Relaxed structures: TiN(001) on Ta-ended Ta2N(0001) (ε-Fe2N structure)

The metal film is strained to fit the substrate, and the learned potential PET-MAD placed it. DFT then relaxed the substrate's upper half and the film's two nearest planes, with the rest of the film rigid.

The substrate's slab alone (30 N and 60 Ta atoms), relaxed in r2SCAN+rVV10:
90
Lattice="7.9184 4.5717 0 -10.5579 9.1434 0 0 0 28.1598" pbc="T T F"
N 2.64 1.524 5.5
N 0.001 3.048 5.5
N 5.28 3.048 5.5
N -5.279 6.095 5.5
N 0 6.095 5.5
N 5.279 6.095 5.5
N -7.918 7.62 5.5
N -2.639 7.62 5.5
N 2.64 7.62 5.5
N -2.639 10.667 5.5
Ta 0.903 1.564 6.427
Ta -1.736 3.007 6.427
Ta 3.543 3.007 6.427
Ta -4.445 4.572 6.427
Ta 0.834 4.572 6.427
Ta 6.113 4.572 6.427
Ta -7.015 6.136 6.427
Ta -1.736 6.136 6.427
Ta 3.543 6.136 6.427
Ta -4.375 7.578 6.427
Ta 0.903 7.578 6.427
Ta -7.084 9.143 6.427
Ta -1.805 9.143 6.427
Ta -4.376 10.707 6.427
Ta -1.736 12.15 6.427
N 0 0 7.675
N -2.639 4.571 7.675
N 2.64 4.571 7.675
N -5.279 9.143 7.675
N 0 9.143 7.675
Ta -0.879 1.523 8.859
Ta -3.519 3.049 8.859
Ta 1.76 3.049 8.859
Ta -0.881 4.572 8.859
Ta 4.398 4.572 8.859
Ta -3.519 6.095 8.859
Ta 1.76 6.095 8.859
Ta -6.158 7.62 8.859
Ta -0.879 7.62 8.859
Ta -8.799 9.143 8.859
Ta -3.52 9.143 8.859
Ta 1.759 9.143 8.859
Ta -6.158 10.667 8.859
Ta -0.88 10.667 8.859
Ta -3.519 12.192 8.859
N 2.639 1.524 10.122
N 0 3.047 10.121
N 5.279 3.047 10.121
N -5.279 6.096 10.122
N 0 6.096 10.122
N 5.279 6.096 10.122
N -7.919 7.619 10.121
N -2.64 7.619 10.121
N 2.639 7.619 10.121
N -2.64 10.668 10.122
Ta 0.874 1.512 11.361
Ta -1.765 3.058 11.361
Ta 3.514 3.058 11.361
Ta -4.387 4.572 11.357
Ta 0.892 4.572 11.357
Ta 6.171 4.572 11.357
Ta -1.766 6.084 11.361
Ta 3.513 6.084 11.361
Ta -4.405 7.63 11.361
Ta 0.874 7.63 11.361
Ta -7.026 9.143 11.357
Ta -1.747 9.143 11.357
Ta -4.405 10.656 11.361
Ta 0.874 10.656 11.361
Ta -1.765 12.201 11.361
N -2.642 4.569 12.604
N 2.636 4.57 12.604
N 7.915 4.57 12.604
N -5.282 9.141 12.604
N -0.003 9.141 12.604
Ta -0.928 1.589 13.726
Ta 1.71 2.97 13.719
Ta -0.803 4.568 13.729
Ta 4.476 4.568 13.729
Ta -3.567 6.161 13.726
Ta 1.712 6.161 13.726
Ta -6.208 7.541 13.719
Ta -0.93 7.541 13.719
Ta 4.349 7.541 13.719
Ta -8.722 9.139 13.729
Ta -3.442 9.139 13.729
Ta 1.836 9.139 13.729
Ta -6.207 10.733 13.726
Ta -0.928 10.733 13.726
Ta -3.569 12.113 13.719

The strained film alone (60 N and 60 Ti atoms), relaxed in r2SCAN+rVV10:
120
Lattice="7.9184 4.5717 0 -10.5579 9.1434 0 0 0 28.1598" pbc="T T F"
N 0.943 1.586 15.806
N -1.169 3.415 15.806
N 2.878 3.72 15.806
N 6.925 4.024 15.806
N -3.281 5.243 15.806
N 0.767 5.548 15.806
N 4.814 5.853 15.806
N -5.392 7.072 15.806
N -1.345 7.377 15.806
N 2.702 7.682 15.806
N -7.504 8.901 15.806
N -3.456 9.206 15.806
N 0.591 9.51 15.806
N -5.568 11.034 15.806
N -1.521 11.339 15.806
Ti -1.081 1.434 16.009
Ti 2.966 1.739 16.009
Ti -3.192 3.262 16.009
Ti 0.855 3.567 16.009
Ti 4.902 3.872 16.009
Ti -5.304 5.091 16.009
Ti -1.257 5.396 16.009
Ti 2.791 5.701 16.009
Ti -7.415 6.92 16.009
Ti -3.368 7.225 16.009
Ti 0.679 7.529 16.009
Ti -9.527 8.749 16.009
Ti -5.48 9.053 16.009
Ti -1.433 9.358 16.009
Ti -3.544 11.187 16.009
Ti 0.943 1.587 18.047
Ti -1.168 3.416 18.047
Ti 2.879 3.72 18.047
Ti 6.926 4.025 18.047
Ti -3.28 5.244 18.047
Ti 0.767 5.549 18.047
Ti 4.814 5.854 18.047
Ti -5.392 7.073 18.047
Ti -1.344 7.378 18.047
Ti 2.703 7.683 18.047
Ti -7.503 8.902 18.047
Ti -3.456 9.206 18.047
Ti 0.591 9.511 18.047
Ti -5.568 11.035 18.047
Ti -1.52 11.34 18.047
N -1.081 1.435 18.067
N 2.967 1.739 18.067
N -3.192 3.263 18.067
N 0.855 3.568 18.067
N 4.902 3.873 18.067
N -5.304 5.092 18.067
N -1.257 5.397 18.067
N 2.791 5.701 18.067
N -7.415 6.921 18.067
N -3.368 7.225 18.067
N 0.679 7.53 18.067
N -9.527 8.749 18.067
N -5.48 9.054 18.067
N -1.432 9.359 18.067
N -3.544 11.187 18.067
Ti -1.081 1.434 20.241
N 0.943 1.587 20.241
Ti 2.967 1.739 20.241
Ti -3.192 3.263 20.241
N -1.169 3.416 20.241
Ti 0.855 3.568 20.241
N 2.879 3.72 20.241
Ti 4.902 3.873 20.241
N 6.926 4.025 20.241
Ti -5.304 5.092 20.241
N -3.28 5.244 20.241
Ti -1.257 5.397 20.241
N 0.767 5.549 20.241
Ti 2.791 5.701 20.241
N 4.814 5.854 20.241
Ti -7.415 6.921 20.241
N -5.392 7.073 20.241
Ti -3.368 7.225 20.241
N -1.345 7.378 20.241
Ti 0.679 7.53 20.241
N 2.703 7.682 20.241
Ti -9.527 8.749 20.241
N -7.503 8.902 20.241
Ti -5.48 9.054 20.241
N -3.456 9.206 20.241
Ti -1.433 9.359 20.241
N 0.591 9.511 20.241
N -5.568 11.035 20.241
Ti -3.544 11.187 20.241
N -1.521 11.34 20.241
N -1.081 1.434 22.353
Ti 0.943 1.587 22.353
N 2.967 1.739 22.353
N -3.192 3.263 22.353
Ti -1.169 3.416 22.353
N 0.855 3.568 22.353
Ti 2.879 3.72 22.353
N 4.902 3.873 22.353
Ti 6.926 4.025 22.353
N -5.304 5.092 22.353
Ti -3.28 5.244 22.353
N -1.257 5.397 22.353
Ti 0.767 5.549 22.353
N 2.791 5.701 22.353
Ti 4.814 5.854 22.353
N -7.415 6.921 22.353
Ti -5.392 7.073 22.353
N -3.368 7.225 22.353
Ti -1.345 7.378 22.353
N 0.679 7.53 22.353
Ti 2.703 7.682 22.353
N -9.527 8.749 22.353
Ti -7.503 8.902 22.353
N -5.48 9.054 22.353
Ti -3.456 9.206 22.353
N -1.433 9.359 22.353
Ti 0.591 9.511 22.353
Ti -5.568 11.035 22.353
N -3.544 11.187 22.353
Ti -1.521 11.34 22.353
